Relaxed structures from a DFT study of interstitial Na at the coherent twin boundary on (111) in CdTe (F-43m)

They can include metastable forms and reference structures, such as a clean host or a free molecule. Learned potentials proposed many of the starting structures, and made any amorphous part.

A guest at one site (Cd120NaTe120, charge +1), relaxed in r2SCAN:
241
Lattice="13.9106 -8.0313 0 0 16.0625 0 0 0 37.8799" pbc="T T T"
Te 6.94 -4.006 2.799
Te 11.604 -4.019 2.821
Te 0.001 0 2.817
Te 4.63 -0.008 2.821
Te 9.275 0 2.816
Te 2.308 4.013 2.821
Te 6.972 4.025 2.799
Te 11.59 4.027 2.821
Te 0.001 8.013 2.799
Te 4.638 8.031 2.816
Te 9.283 8.023 2.821
Te 2.322 12.058 2.821
Cd 9.264 -5.348 3.69
Cd 4.649 2.683 3.69
Cd 0.001 10.696 3.69
Cd 2.309 -1.332 3.769
Cd 6.958 -1.335 3.751
Cd 11.589 -1.338 3.751
Cd 0.001 2.665 3.769
Cd 9.276 2.674 3.751
Cd 2.323 6.693 3.751
Cd 6.954 6.696 3.751
Cd 11.604 6.699 3.769
Cd 4.636 10.705 3.751
Te 9.168 -5.293 6.548
Te 4.744 2.739 6.548
Te 0.001 10.586 6.548
Te 11.594 -1.367 6.599
Te 2.283 -1.317 6.641
Te 6.931 -1.324 6.599
Te 0.001 2.635 6.641
Te 9.299 2.692 6.599
Te 2.319 6.664 6.599
Te 6.981 6.707 6.599
Te 11.629 6.714 6.641
Te 4.613 10.723 6.599
Cd 11.418 -6.591 7.491
Cd 2.494 1.44 7.492
Cd 0.001 13.184 7.492
Cd 4.624 -2.669 7.568
Cd 9.252 -2.635 7.564
Cd 7.003 1.338 7.564
Cd 11.569 1.298 7.564
Cd 0.001 5.339 7.568
Cd 4.661 5.396 7.564
Cd 9.288 5.362 7.568
Cd 2.343 9.329 7.564
Cd 6.909 9.369 7.564
Na 0.001 0.001 8.796
Te 11.571 -6.68 10.391
Te 4.649 -2.683 10.408
Te 9.278 -2.669 10.402
Te 6.961 1.332 10.402
Te 11.584 1.338 10.402
Te 2.34 1.351 10.391
Te 9.263 5.348 10.408
Te 0 5.368 10.408
Te 4.634 5.363 10.402
Te 2.328 9.369 10.402
Te 6.951 9.363 10.402
Te 0 13.361 10.391
Cd 9.22 -5.323 11.384
Cd 2.351 -1.357 11.382
Cd 6.96 -1.34 11.375
Cd 11.591 -1.334 11.375
Cd 0.001 2.714 11.382
Cd 4.692 2.709 11.384
Cd 9.271 2.674 11.375
Cd 2.32 6.698 11.375
Cd 6.951 6.692 11.375
Cd 11.561 6.675 11.382
Cd 0.001 10.646 11.384
Cd 4.641 10.705 11.375
Te 9.28 -5.358 14.201
Te 2.316 -1.337 14.198
Te 6.959 -1.342 14.201
Te 11.593 -1.333 14.201
Te 0 2.675 14.198
Te 4.63 2.674 14.201
Te 9.269 2.676 14.201
Te 2.317 6.698 14.201
Te 6.951 6.69 14.201
Te 11.594 6.694 14.198
Te 0 10.716 14.201
Te 4.642 10.707 14.201
Cd 6.959 -4.018 15.158
Cd 11.594 -4.007 15.155
Cd 0 0 15.16
Cd 4.642 -0.006 15.155
Cd 9.273 0 15.161
Cd 2.316 4.024 15.155
Cd 6.951 4.014 15.158
Cd 11.584 4.014 15.155
Cd 0 8.036 15.158
Cd 4.637 8.031 15.161
Cd 9.268 8.025 15.155
Cd 2.327 12.045 15.155
Te 6.958 -4.017 17.986
Te 11.593 -4.015 17.983
Te 0 0 17.985
Te 4.636 -0.001 17.983
Te 9.273 0 17.988
Te 2.316 4.016 17.983
Te 6.952 4.014 17.986
Te 11.591 4.017 17.983
Te 0 8.035 17.986
Te 4.636 8.032 17.988
Te 9.274 8.03 17.983
Te 2.319 12.049 17.983
Cd 11.591 -6.692 18.937
Cd 4.639 -2.678 18.936
Cd 9.275 -2.677 18.938
Cd 2.319 1.339 18.937
Cd 6.953 1.337 18.938
Cd 11.591 1.341 18.938
Cd -0.001 5.357 18.936
Cd 4.634 5.354 18.938
Cd 9.271 5.353 18.936
Cd 2.319 9.372 18.938
Cd 6.956 9.369 18.938
Cd -0.001 13.385 18.937
Te 11.592 -6.693 21.768
Te 4.637 -2.677 21.768
Te 9.274 -2.677 21.77
Te 2.318 1.339 21.768
Te 6.954 1.338 21.77
Te 11.591 1.34 21.77
Te -0.001 5.355 21.768
Te 4.635 5.354 21.77
Te 9.272 5.354 21.768
Te 2.318 9.371 21.77
Te 6.956 9.369 21.77
Te -0.001 13.386 21.768
Cd 9.274 -5.354 22.718
Cd 2.318 -1.339 22.716
Cd 6.955 -1.339 22.717
Cd 11.592 -1.338 22.717
Cd -0.001 2.678 22.716
Cd 4.636 2.677 22.718
Cd 9.272 2.677 22.717
Cd 2.317 6.694 22.717
Cd 6.954 6.692 22.717
Cd 11.591 6.692 22.716
Cd -0.001 10.709 22.718
Cd 4.637 10.709 22.717
Te 9.273 -5.354 25.553
Te 2.318 -1.339 25.551
Te 6.955 -1.339 25.552
Te 11.592 -1.338 25.552
Te -0.001 2.678 25.551
Te 4.636 2.677 25.553
Te 9.273 2.678 25.552
Te 2.317 6.693 25.552
Te 6.955 6.692 25.552
Te 11.591 6.692 25.551
Te -0.001 10.709 25.553
Te 4.637 10.709 25.552
Cd 6.955 -4.016 26.502
Cd 11.591 -4.015 26.501
Cd -0.001 0 26.497
Cd 4.636 0 26.501
Cd 9.273 0 26.5
Cd 2.318 4.016 26.501
Cd 6.954 4.015 26.502
Cd 11.591 4.016 26.501
Cd -0.001 8.032 26.502
Cd 4.636 8.031 26.5
Cd 9.273 8.031 26.501
Cd 2.318 12.047 26.501
Te 6.955 -4.015 29.346
Te 11.592 -4.015 29.345
Te 0 0 29.341
Te 4.637 0 29.345
Te 9.274 0 29.344
Te 2.319 4.016 29.345
Te 6.955 4.016 29.346
Te 11.592 4.015 29.346
Te 0 8.032 29.346
Te 4.637 8.032 29.344
Te 9.273 8.031 29.346
Te 2.319 12.047 29.345
Cd 9.274 -5.354 30.286
Cd 2.318 -1.338 30.283
Cd 6.956 -1.338 30.286
Cd 11.592 -1.338 30.286
Cd 0 2.676 30.283
Cd 4.637 2.677 30.286
Cd 9.273 2.677 30.286
Cd 2.319 6.694 30.286
Cd 6.954 6.693 30.286
Cd 11.593 6.694 30.283
Cd 0 10.709 30.286
Cd 4.637 10.708 30.286
Te 9.274 -5.354 33.129
Te 2.317 -1.337 33.126
Te 6.958 -1.339 33.129
Te 11.592 -1.336 33.129
Te 0 2.675 33.126
Te 4.637 2.677 33.129
Te 9.272 2.676 33.129
Te 2.319 6.695 33.129
Te 6.953 6.692 33.128
Te 11.595 6.694 33.126
Te 0 10.708 33.129
Te 4.639 10.707 33.128
Cd 11.592 -6.693 34.064
Cd 4.636 -2.676 34.055
Cd 9.276 -2.677 34.067
Cd 2.319 1.339 34.064
Cd 6.954 1.337 34.067
Cd 11.592 1.341 34.067
Cd 0 5.352 34.055
Cd 4.635 5.354 34.067
Cd 9.276 5.355 34.055
Cd 2.32 9.372 34.067
Cd 6.957 9.368 34.067
Cd 0 13.385 34.064
Te 11.593 -6.693 36.912
Te 4.634 -2.675 36.902
Te 9.279 -2.678 36.915
Te 2.319 1.339 36.912
Te 6.953 1.336 36.915
Te 11.592 1.343 36.915
Te 0.001 5.35 36.902
Te 4.634 5.353 36.914
Te 9.278 5.356 36.902
Te 2.32 9.374 36.915
Te 6.959 9.367 36.914
Te 0.001 13.386 36.912
Cd 6.952 -4.013 37.831
Cd 11.598 -4.017 37.848
Cd 0.001 0 37.84
Cd 4.634 -0.004 37.848
Cd 9.275 0 37.844
Cd 2.314 4.015 37.848
Cd 6.961 4.019 37.831
Cd 11.591 4.021 37.848
Cd 0.001 8.026 37.831
Cd 4.638 8.031 37.844
Cd 9.278 8.027 37.848
Cd 2.321 12.053 37.848

A guest at one site (Cd120NaTe120, charge +1), relaxed in r2SCAN:
241
Lattice="13.9106 -8.0313 0 0 16.0625 0 0 0 37.8799" pbc="T T T"
Te 6.93 -4.002 2.814
Te 11.474 -3.946 2.762
Te 0.027 0.016 2.837
Te 4.61 0.016 2.837
Te 9.25 0.016 2.814
Te 2.319 3.985 2.837
Te 11.618 4.029 2.814
Te 7.074 4.085 2.763
Te -0.001 8.003 2.814
Te 4.639 8.003 2.814
Te 9.298 8.047 2.814
Te 2.319 11.91 2.762
Cd 13.72 -5.243 3.69
Cd 4.828 2.788 3.691
Cd 2.319 14.504 3.691
Cd 6.949 -1.334 3.783
Cd 11.569 -1.29 3.786
Cd 13.882 2.634 3.786
Cd 9.327 2.674 3.786
Cd 2.319 6.686 3.783
Cd 6.979 6.741 3.786
Cd 11.599 6.697 3.783
Cd 4.667 10.665 3.786
Cd 9.221 10.705 3.786
Na 2.319 1.339 4.723
Te 9.275 -5.353 6.615
Te 2.318 -1.312 6.589
Te 6.956 -1.339 6.613
Te 11.592 -1.34 6.615
Te 0.022 2.665 6.589
Te 4.614 2.665 6.589
Te 9.272 2.679 6.615
Te 2.318 6.695 6.613
Te 6.955 6.691 6.615
Te 11.591 6.693 6.613
Te 0.001 10.71 6.615
Te 4.635 10.71 6.615
Cd 4.642 -2.676 7.567
Cd 9.275 -2.678 7.579
Cd 6.957 1.334 7.567
Cd 11.592 1.339 7.581
Cd 0.003 5.36 7.567
Cd 4.633 5.36 7.567
Cd 9.271 5.354 7.579
Cd 13.904 5.355 7.567
Cd 2.318 9.373 7.579
Cd 6.955 9.37 7.581
Cd 11.589 9.365 7.567
Cd 2.318 1.339 7.801
Te 11.59 -6.691 10.402
Te 9.27 -2.675 10.412
Te 13.908 -2.676 10.402
Te 6.955 1.341 10.402
Te 11.591 1.339 10.413
Te 4.638 5.355 10.402
Te 9.276 5.356 10.412
Te 2.317 9.367 10.412
Te 6.954 9.37 10.413
Te 0 13.384 10.402
Te 4.635 13.384 10.402
Te 2.317 1.339 10.556
Cd 9.271 -5.351 11.366
Cd 13.864 -5.327 11.403
Cd 6.951 -1.336 11.366
Cd 11.588 -1.337 11.366
Cd 4.681 2.704 11.403
Cd 9.275 2.68 11.366
Cd 2.317 6.69 11.366
Cd 6.957 6.694 11.366
Cd 11.594 6.695 11.366
Cd 0 10.706 11.366
Cd 4.635 10.706 11.366
Cd 2.317 14.672 11.403
Te 9.273 -5.353 14.195
Te 13.903 -5.349 14.223
Te 6.955 -1.338 14.194
Te 11.591 -1.338 14.195
Te 4.643 2.682 14.223
Te 9.272 2.678 14.196
Te 2.317 6.694 14.194
Te 6.954 6.693 14.195
Te 11.591 6.693 14.194
Te -0.001 10.71 14.195
Te 4.635 10.71 14.195
Te 2.317 14.717 14.223
Cd 6.954 -4.016 15.148
Cd 9.274 0.001 15.148
Cd 13.909 0.002 15.148
Cd 11.591 4.015 15.148
Cd 4.636 8.033 15.148
Cd 9.272 8.032 15.148
Cd 11.581 -4.009 15.163
Cd 4.642 -0.003 15.158
Cd 2.317 4.023 15.158
Cd 6.965 4.022 15.163
Cd 13.903 8.029 15.158
Cd 2.317 12.036 15.163
Te 13.909 -8.031 17.988
Te 6.954 -4.015 17.98
Te 11.588 -4.013 17.992
Te 4.637 0 17.988
Te 9.273 0.001 17.98
Te 2.318 4.018 17.988
Te 6.958 4.018 17.992
Te 11.591 4.017 17.98
Te -0.001 8.032 17.98
Te 4.636 8.032 17.98
Te 9.273 8.032 17.98
Te 2.318 12.044 17.992
Cd 11.589 -6.692 18.933
Cd 4.638 -2.678 18.933
Cd 9.268 -2.674 18.934
Cd 13.909 -2.674 18.933
Cd 2.318 1.339 18.933
Cd 6.957 1.339 18.933
Cd 11.591 1.339 18.929
Cd 4.637 5.357 18.933
Cd 9.277 5.358 18.934
Cd 13.908 5.353 18.933
Cd 2.318 9.366 18.934
Cd 6.954 9.371 18.929
Te 11.591 -6.692 21.768
Te 4.638 -2.677 21.768
Te 9.272 -2.675 21.769
Te 2.318 1.339 21.768
Te 6.956 1.339 21.768
Te 11.592 1.339 21.765
Te 0 5.356 21.768
Te 4.637 5.356 21.768
Te 9.275 5.356 21.769
Te 2.318 9.369 21.769
Te 6.955 9.371 21.765
Te -0.001 13.386 21.768
Cd 9.273 -5.353 22.71
Cd 2.318 -1.339 22.709
Cd 6.954 -1.337 22.714
Cd 11.591 -1.337 22.71
Cd -0.001 2.678 22.709
Cd 4.637 2.678 22.709
Cd 9.274 2.678 22.71
Cd 2.318 6.693 22.714
Cd 6.956 6.694 22.71
Cd 11.593 6.694 22.714
Cd 0 10.708 22.71
Cd 4.637 10.708 22.71
Te 9.274 -5.353 25.549
Te 2.319 -1.339 25.548
Te 11.593 -1.338 25.549
Te 0 2.678 25.548
Te 4.638 2.678 25.548
Te 9.275 2.678 25.549
Te 6.956 6.694 25.549
Te 0.001 10.709 25.549
Te 4.638 10.709 25.549
Te 6.956 -1.338 25.552
Te 2.319 6.694 25.552
Te 11.593 6.693 25.552
Cd 6.956 -4.016 26.494
Cd 11.592 -4.015 26.493
Cd 0.002 0.001 26.491
Cd 4.636 0.001 26.491
Cd 9.275 0.001 26.494
Cd 2.319 4.015 26.491
Cd 6.957 4.017 26.493
Cd 11.593 4.015 26.494
Cd 0 8.032 26.494
Cd 4.638 8.032 26.494
Cd 9.274 8.032 26.494
Cd 2.319 12.047 26.493
Te 6.958 -4.016 29.342
Te 11.593 -4.015 29.342
Te 0.004 0.002 29.339
Te 4.636 0.002 29.339
Te 9.277 0 29.342
Te 2.32 4.014 29.339
Te 6.957 4.017 29.342
Te 11.592 4.015 29.342
Te 0.001 8.034 29.342
Te 4.639 8.034 29.342
Te 9.273 8.032 29.342
Te 2.32 12.047 29.342
Cd 9.276 -5.355 30.28
Cd 2.32 -1.339 30.277
Cd 6.955 -1.337 30.269
Cd 11.595 -1.338 30.28
Cd 0.001 2.678 30.276
Cd 4.639 2.678 30.277
Cd 9.274 2.676 30.28
Cd 2.32 6.692 30.269
Cd 6.955 6.693 30.28
Cd 11.595 6.694 30.269
Cd 0.001 10.711 30.28
Cd 4.639 10.711 30.28
Te 9.277 -5.355 33.127
Te 2.32 -1.339 33.124
Te 6.953 -1.336 33.115
Te 11.596 -1.339 33.127
Te 0.001 2.678 33.124
Te 4.639 2.678 33.124
Te 9.274 2.676 33.127
Te 2.32 6.689 33.115
Te 6.955 6.693 33.127
Te 11.598 6.696 33.115
Te 0.001 10.711 33.127
Te 4.639 10.711 33.127
Cd 9.27 -2.673 34.044
Cd 2.32 1.339 34.046
Cd 9.281 5.358 34.044
Cd 2.32 9.364 34.044
Cd 11.596 -6.695 34.058
Cd 4.64 -2.673 34.058
Cd 6.955 1.336 34.058
Cd 11.594 1.339 34.057
Cd 0.006 5.354 34.058
Cd 4.635 5.354 34.058
Cd 6.957 9.37 34.057
Cd 0 13.39 34.058
Te 4.641 -2.669 36.911
Te 9.258 -2.667 36.893
Te 2.32 1.339 36.902
Te 6.952 1.333 36.911
Te 11.593 1.339 36.909
Te 0.009 5.354 36.911
Te 4.63 5.354 36.911
Te 9.292 5.365 36.893
Te 13.909 5.362 36.911
Te 2.32 9.35 36.893
Te 6.957 9.37 36.909
Te 11.598 9.364 36.911
Cd 11.582 -4.008 37.783
Cd 0.01 0.006 37.847
Cd 4.629 0.006 37.847
Cd 9.278 0.004 37.846
Cd 13.908 0.001 37.846
Cd 2.32 4.006 37.847
Cd 6.968 4.023 37.783
Cd 11.595 4.012 37.846
Cd 4.643 8.033 37.846
Cd 9.272 8.035 37.846
Cd 2.32 12.034 37.783
Cd 6.955 12.043 37.846

A guest at one site (Cd120NaTe120, charge +1), relaxed in r2SCAN:
241
Lattice="13.9106 -8.0313 0 0 16.0625 0 0 0 37.8799" pbc="T T T"
Te 6.957 -4.014 2.82
Te 11.593 -4.015 2.819
Te -0.001 0 2.821
Te 4.638 0 2.821
Te 9.274 -0.002 2.82
Te 2.319 4.017 2.821
Te 6.956 4.016 2.819
Te 11.591 4.018 2.82
Te 0.003 8.032 2.82
Te 4.635 8.032 2.82
Te 9.275 8.029 2.82
Te 2.319 12.047 2.819
Cd 9.275 -5.356 3.752
Cd 2.319 -1.338 3.753
Cd 6.955 -1.338 3.76
Cd 11.595 -1.337 3.752
Cd 0 2.678 3.753
Cd 4.637 2.677 3.753
Cd 9.274 2.675 3.752
Cd 13.909 2.679 3.752
Cd 2.319 6.693 3.76
Cd 6.953 6.694 3.752
Cd 11.593 6.693 3.76
Cd 4.639 10.71 3.752
Te 2.318 -1.338 6.6
Te 6.955 -1.339 6.608
Te 11.596 -1.337 6.599
Te -0.001 2.677 6.601
Te 4.636 2.677 6.6
Te 9.271 2.673 6.599
Te 13.906 2.681 6.599
Te 2.318 6.694 6.608
Te 6.949 6.695 6.599
Te 11.59 6.693 6.608
Te 4.64 10.712 6.599
Te 9.274 10.704 6.599
Cd 11.594 -6.691 7.541
Cd 4.634 -2.675 7.541
Cd 9.28 -2.681 7.527
Cd 2.318 1.339 7.531
Cd 6.952 1.34 7.541
Cd 11.591 1.339 7.539
Cd -0.001 5.352 7.541
Cd 4.636 5.352 7.541
Cd 9.266 5.351 7.527
Cd 2.318 9.379 7.527
Cd 6.954 9.37 7.539
Cd 0.001 13.387 7.541
Te 11.595 -6.686 10.399
Te 9.289 -2.687 10.381
Te 13.906 -2.684 10.399
Te 2.317 1.339 10.392
Te 6.948 1.345 10.4
Te 11.59 1.339 10.395
Te 4.638 5.347 10.399
Te 9.255 5.344 10.381
Te 2.317 9.39 10.381
Te 6.954 9.37 10.395
Te 0.006 13.387 10.399
Te 4.627 13.387 10.399
Cd 2.316 -1.328 11.336
Cd 6.965 -1.345 11.272
Cd 11.592 -1.334 11.334
Cd 0.007 2.672 11.336
Cd 4.626 2.672 11.336
Cd 9.275 2.674 11.334
Cd 13.904 2.676 11.334
Cd 2.317 6.706 11.272
Cd 6.952 6.697 11.333
Cd 11.579 6.686 11.272
Cd 4.639 10.708 11.334
Cd 9.269 10.705 11.334
Te 7.072 -1.407 14.13
Te 11.471 6.624 14.13
Te 2.316 6.83 14.13
Te 11.615 -1.351 14.181
Te 2.316 -1.307 14.205
Te 0.025 2.662 14.205
Te 4.608 2.662 14.206
Te 9.248 2.662 14.181
Te 13.907 2.705 14.181
Te 6.928 6.681 14.181
Te 4.636 10.736 14.181
Te 9.295 10.693 14.181
Cd 11.595 -4.018 15.149
Cd 4.826 -0.11 15.059
Cd 6.948 4.013 15.149
Cd 2.316 4.237 15.059
Cd 13.717 7.921 15.06
Cd 2.316 12.053 15.149
Cd 9.324 0.004 15.154
Cd 13.879 0.044 15.154
Cd 11.567 3.969 15.154
Cd 9.219 8.036 15.154
Cd 4.664 8.075 15.154
Cd 6.976 12 15.154
Na 2.317 1.339 16.087
Te 6.952 -4.013 17.983
Te 11.587 -4.013 17.98
Te 0.02 0.013 17.958
Te 4.614 0.013 17.957
Te 9.27 0.001 17.983
Te 2.317 3.991 17.957
Te 6.958 4.018 17.98
Te 11.592 4.018 17.983
Te 0 8.029 17.983
Te 4.634 8.029 17.983
Te 9.275 8.032 17.983
Te 2.317 12.043 17.98
Cd 11.589 -6.684 18.931
Cd 9.268 -2.675 18.943
Cd 13.901 -2.679 18.931
Cd 6.956 1.347 18.931
Cd 11.591 1.339 18.944
Cd 4.644 5.352 18.931
Cd 9.276 5.357 18.943
Cd 2.317 9.365 18.943
Cd 6.954 9.37 18.944
Cd 0.005 13.38 18.931
Cd 4.629 13.38 18.931
Cd 2.317 1.339 19.163
Te 4.642 -2.673 21.761
Te 9.277 -2.679 21.771
Te 6.955 1.332 21.761
Te 11.592 1.339 21.772
Te 0.006 5.357 21.761
Te 4.631 5.357 21.761
Te 9.271 5.353 21.771
Te 13.905 5.358 21.761
Te 2.318 9.373 21.771
Te 6.955 9.37 21.772
Te 11.592 9.364 21.761
Te 2.318 1.339 21.914
Cd 9.274 -5.356 22.723
Cd 6.961 -1.342 22.731
Cd 11.594 -1.338 22.723
Cd 9.273 2.675 22.723
Cd 2.318 6.699 22.731
Cd 6.953 6.693 22.723
Cd 11.586 6.69 22.731
Cd -0.001 10.71 22.723
Cd 4.638 10.71 22.723
Cd 13.864 -5.327 22.757
Cd 4.683 2.704 22.757
Cd 2.318 14.671 22.757
Te 9.276 -5.355 25.553
Te 13.905 -5.35 25.579
Te 6.958 -1.34 25.557
Te 11.594 -1.34 25.553
Te 4.645 2.681 25.579
Te 9.273 2.677 25.553
Te 2.319 6.695 25.557
Te 6.955 6.692 25.553
Te 11.591 6.692 25.557
Te 0.001 10.71 25.553
Te 4.638 10.71 25.553
Te 2.319 14.716 25.579
Cd 11.583 -4.01 26.526
Cd 4.643 -0.003 26.519
Cd 9.278 0.001 26.511
Cd 2.319 4.021 26.519
Cd 6.966 4.021 26.526
Cd 11.592 4.012 26.511
Cd -0.001 8.033 26.511
Cd 4.64 8.033 26.511
Cd 9.272 8.032 26.511
Cd 13.907 8.028 26.519
Cd 2.319 12.035 26.526
Cd 6.957 12.044 26.511
Te 6.957 -4.016 29.348
Te 9.276 0.001 29.348
Te 11.595 4.015 29.348
Te 0.002 8.031 29.348
Te 4.64 8.031 29.348
Te 9.276 8.032 29.348
Te 11.591 -4.014 29.359
Te 0.002 0 29.355
Te 4.64 0 29.355
Te 2.321 4.017 29.355
Te 6.96 4.017 29.359
Te 2.321 12.044 29.359
Cd 2.321 -1.339 30.302
Cd 6.959 -1.339 30.3
Cd 11.594 -1.335 30.302
Cd 0.001 2.678 30.302
Cd 4.64 2.678 30.301
Cd 9.279 2.676 30.302
Cd 2.321 6.695 30.3
Cd 6.958 6.696 30.302
Cd 11.592 6.692 30.299
Cd -0.001 10.706 30.302
Cd 4.642 10.707 30.302
Cd 9.273 10.707 30.302
Te 9.275 -5.355 33.136
Te 2.321 -1.338 33.136
Te 6.958 -1.339 33.134
Te 11.595 -1.337 33.136
Te 0.002 2.677 33.136
Te 4.639 2.677 33.136
Te 9.277 2.676 33.136
Te 2.321 6.694 33.134
Te 6.957 6.694 33.136
Te 11.594 6.692 33.134
Te 0.001 10.708 33.136
Te 4.64 10.708 33.136
Cd 11.594 -6.693 34.078
Cd 4.64 -2.677 34.078
Cd 9.277 -2.677 34.078
Cd 2.321 1.339 34.08
Cd 6.958 1.338 34.078
Cd 11.595 1.339 34.082
Cd 0.003 5.355 34.078
Cd 4.639 5.355 34.078
Cd 9.276 5.354 34.078
Cd 2.321 9.37 34.078
Cd 6.958 9.37 34.082
Cd 0.002 13.386 34.078
Te 11.594 -6.693 36.917
Te 4.639 -2.677 36.917
Te 9.276 -2.677 36.917
Te 2.32 1.339 36.919
Te 6.957 1.339 36.917
Te 11.594 1.339 36.921
Te 0.002 5.355 36.917
Te 4.638 5.355 36.917
Te 9.275 5.354 36.917
Te 2.32 9.371 36.917
Te 6.957 9.37 36.921
Te 0.001 13.386 36.917
Cd 6.957 -4.014 37.857
Cd 11.594 -4.015 37.856
Cd 0.001 0 37.857
Cd 4.639 0 37.857
Cd 9.275 -0.001 37.857
Cd 2.32 4.017 37.857
Cd 6.957 4.016 37.856
Cd 11.593 4.017 37.857
Cd 0.003 8.032 37.857
Cd 4.637 8.032 37.857
Cd 9.276 8.031 37.857
Cd 2.32 12.048 37.856
